Relaxed crystal structures

SrYMnFeO6 (Pc), relaxed in r2SCAN+U:
{"group": "Pn", "cell": {"a": 5.367, "b": 5.477, "c": 7.629, "beta": 90.13}, "sites": [["Sr", "2a", 0.994, 0.7763, 0.25], ["Y", "2a", 0.0122, 0.6922, 0.7501], ["Mn", "2a", 0.4987, 0.7539, -0.0007], ["Fe", "2a", -0.0006, 0.239, 0.0004], ["O", "2a", 0.0926, 0.2379, 0.2545], ["O", "2a", 0.6898, 0.0427, 0.0463], ["O", "2a", 0.705, 0.0541, 0.4519], ["O", "2a", 0.9445, 0.276, 0.744], ["O", "2a", 0.2776, 0.4821, 0.9657], ["O", "2a", 0.2658, 0.471, 0.5311]]}

SrYMnFeO6 (P-1), relaxed in r2SCAN+U:
{"group": "P-1", "cell": {"a": 5.407, "b": 5.471, "c": 7.596, "alpha": 89.79, "beta": 90.09, "gamma": 89.65}, "sites": [["Sr", "2i", 0.9933, 0.033, 0.2501], ["Y", "2i", 0.4907, 0.4516, 0.7501], ["Mn", "1d", 0.5, 0, 0], ["Mn", "1g", 0, 0.5, 0.5], ["Fe", "1c", 0, 0.5, 0], ["Fe", "1f", 0.5, 0, 0.5], ["O", "2i", 0.0884, 0.5016, 0.2555], ["O", "2i", 0.5606, 0.0338, 0.7549], ["O", "2i", 0.6972, 0.2899, 0.0421], ["O", "2i", 0.2214, 0.2321, 0.5373], ["O", "2i", 0.7127, 0.2996, 0.4569], ["O", "2i", 0.2294, 0.221, 0.9646]]}

SrLaCoMnO6 (Cm), relaxed in r2SCAN+U:
{"group": "Cm", "cell": {"a": 9.308, "b": 5.502, "c": 5.547, "beta": 126.2}, "sites": [["Sr", "2a", 0, 0, 0], ["La", "2a", 0.4992, 0, 0.4943], ["Co", "2a", 0.2497, 0, 0.7506], ["Mn", "2a", 0.7498, 0, 0.2503], ["O", "2a", 0.0009, 0, 0.5443], ["O", "2a", 0.4989, 0, 0.9449], ["O", "4b", 0.2237, 0.2607, 0.4689], ["O", "4b", 0.2761, 0.2529, 0.0386]]}

SrBiMnFeO6 (R3), relaxed in r2SCAN+U:
{"group": "R3", "cell": {"a": 5.479, "c": 13.578}, "sites": [["Sr", "3a", 0, 0, 0.258], ["Bi", "3a", 0, 0, 0.7815], ["Fe", "3a", 0, 0, 0.0085], ["Mn", "3a", 0, 0, 0.4996], ["O", "9b", 0.542, 0.0085, 0.2404], ["O", "9b", 0.4532, 0.0076, 0.7515]]}

SrCoMnThO6 (P-1), relaxed in r2SCAN+U:
{"group": "P-1", "cell": {"a": 5.504, "b": 5.553, "c": 7.711, "alpha": 89.61, "beta": 90.14, "gamma": 89.95}, "sites": [["Sr", "2i", 0.9917, 0.0352, 0.2499], ["Th", "2i", 0.4923, 0.4547, 0.7502], ["Mn", "1d", 0.5, 0, 0], ["Mn", "1g", 0, 0.5, 0.5], ["Co", "1c", 0, 0.5, 0], ["Co", "1f", 0.5, 0, 0.5], ["O", "2i", 0.0848, 0.4968, 0.2592], ["O", "2i", 0.5683, 0.0311, 0.7595], ["O", "2i", 0.6929, 0.2856, 0.0413], ["O", "2i", 0.222, 0.2405, 0.5424], ["O", "2i", 0.7184, 0.3009, 0.4601], ["O", "2i", 0.2388, 0.2213, 0.9604]]}

SrCoMnThO6 (P-1), relaxed in r2SCAN:
{"group": "P-1", "cell": {"a": 5.498, "b": 5.521, "c": 7.672, "alpha": 89.76, "beta": 90.14, "gamma": 89.85}, "sites": [["Sr", "2i", 0.9931, 0.0326, 0.2496], ["Th", "2i", 0.4934, 0.4579, 0.7499], ["Mn", "1d", 0.5, 0, 0], ["Mn", "1g", 0, 0.5, 0.5], ["Co", "1c", 0, 0.5, 0], ["Co", "1f", 0.5, 0, 0.5], ["O", "2i", 0.0814, 0.4998, 0.2579], ["O", "2i", 0.5638, 0.0284, 0.7576], ["O", "2i", 0.6961, 0.284, 0.0396], ["O", "2i", 0.2235, 0.2399, 0.5391], ["O", "2i", 0.7186, 0.2998, 0.4605], ["O", "2i", 0.2396, 0.2243, 0.9629]]}

SrYCoMnO6 (P-1), relaxed in r2SCAN+U:
{"group": "P-1", "cell": {"a": 5.374, "b": 5.423, "c": 7.649, "alpha": 89.96, "beta": 89.69, "gamma": 87.94}, "sites": [["Sr", "2i", 0.991, 0.0329, 0.2497], ["Y", "2i", 0.4969, 0.4534, 0.7497], ["Mn", "1d", 0.5, 0, 0], ["Mn", "1g", 0, 0.5, 0.5], ["Co", "1c", 0, 0.5, 0], ["Co", "1f", 0.5, 0, 0.5], ["O", "2i", 0.086, 0.5036, 0.2581], ["O", "2i", 0.5578, 0.0333, 0.7576], ["O", "2i", 0.691, 0.289, 0.0399], ["O", "2i", 0.2251, 0.2222, 0.5332], ["O", "2i", 0.7129, 0.3058, 0.4585], ["O", "2i", 0.2191, 0.2247, 0.9679]]}

SrMnCrThO6 (P-1), relaxed in r2SCAN+U:
{"group": "P-1", "cell": {"a": 5.581, "b": 5.644, "c": 7.621, "alpha": 90.44, "beta": 90.17, "gamma": 86.53}, "sites": [["Sr", "2i", 0.9874, 0.0338, 0.2507], ["Th", "2i", 0.4948, 0.4534, 0.7502], ["Cr", "1d", 0.5, 0, 0], ["Cr", "1g", 0, 0.5, 0.5], ["Mn", "1c", 0, 0.5, 0], ["Mn", "1f", 0.5, 0, 0.5], ["O", "2i", 0.0878, 0.4918, 0.2463], ["O", "2i", 0.5735, 0.0298, 0.7465], ["O", "2i", 0.6882, 0.2845, 0.0417], ["O", "2i", 0.2305, 0.2217, 0.5413], ["O", "2i", 0.7129, 0.3128, 0.4596], ["O", "2i", 0.2246, 0.2342, 0.9544]]}

SrAcMnFeO6 (F-43m), relaxed in r2SCAN+U:
{"group": "F-43m", "cell": {"a": 7.801}, "sites": [["Sr", "4c", 0.25, 0.25, 0.25], ["Ac", "4d", 0.75, 0.75, 0.75], ["Mn", "4a", 0, 0, 0], ["Fe", "4b", 0.5, 0.5, 0.5], ["O", "24f", 0.2452, 0, 0]]}

SrAcMnFeO6 (F-43m), relaxed in r2SCAN:
{"group": "F-43m", "cell": {"a": 7.789}, "sites": [["Sr", "4c", 0.25, 0.25, 0.25], ["Ac", "4d", 0.75, 0.75, 0.75], ["Mn", "4a", 0, 0, 0], ["Fe", "4b", 0.5, 0.5, 0.5], ["O", "24f", 0.2455, 0, 0]]}

SrAcMnFeO6 (P4/nmm), relaxed in r2SCAN+U:
{"group": "P4/nmm", "origin": 2, "cell": {"a": 5.52, "c": 7.817}, "sites": [["Ac", "2a", 0.75, 0.25, 0], ["Sr", "2b", 0.75, 0.25, 0.5], ["Mn", "2c", 0.25, 0.25, 0.2527], ["Fe", "2c", 0.25, 0.25, 0.7402], ["O", "2c", 0.25, 0.25, 0.0039], ["O", "2c", 0.25, 0.25, 0.4937], ["O", "8j", 0.4953, 0.4953, 0.2451]]}

SrAcMnFeO6 (P63/mmc), relaxed in r2SCAN+U:
{"group": "P6_3/mmc", "cell": {"a": 5.539, "c": 18.209}, "sites": [["Sr", "2a", 0, 0, 0], ["Sr", "2d", "1/3", "2/3", 0.75], ["Ac", "4f", "1/3", "2/3", 0.1278], ["Mn", "4e", 0, 0, 0.1817], ["Fe", "4f", "1/3", "2/3", 0.5592], ["O", "6g", 0.5, 0, 0], ["O", "6h", 0.156, 0.312, 0.25], ["O", "12k", 0.8369, 0.6738, 0.1262]]}
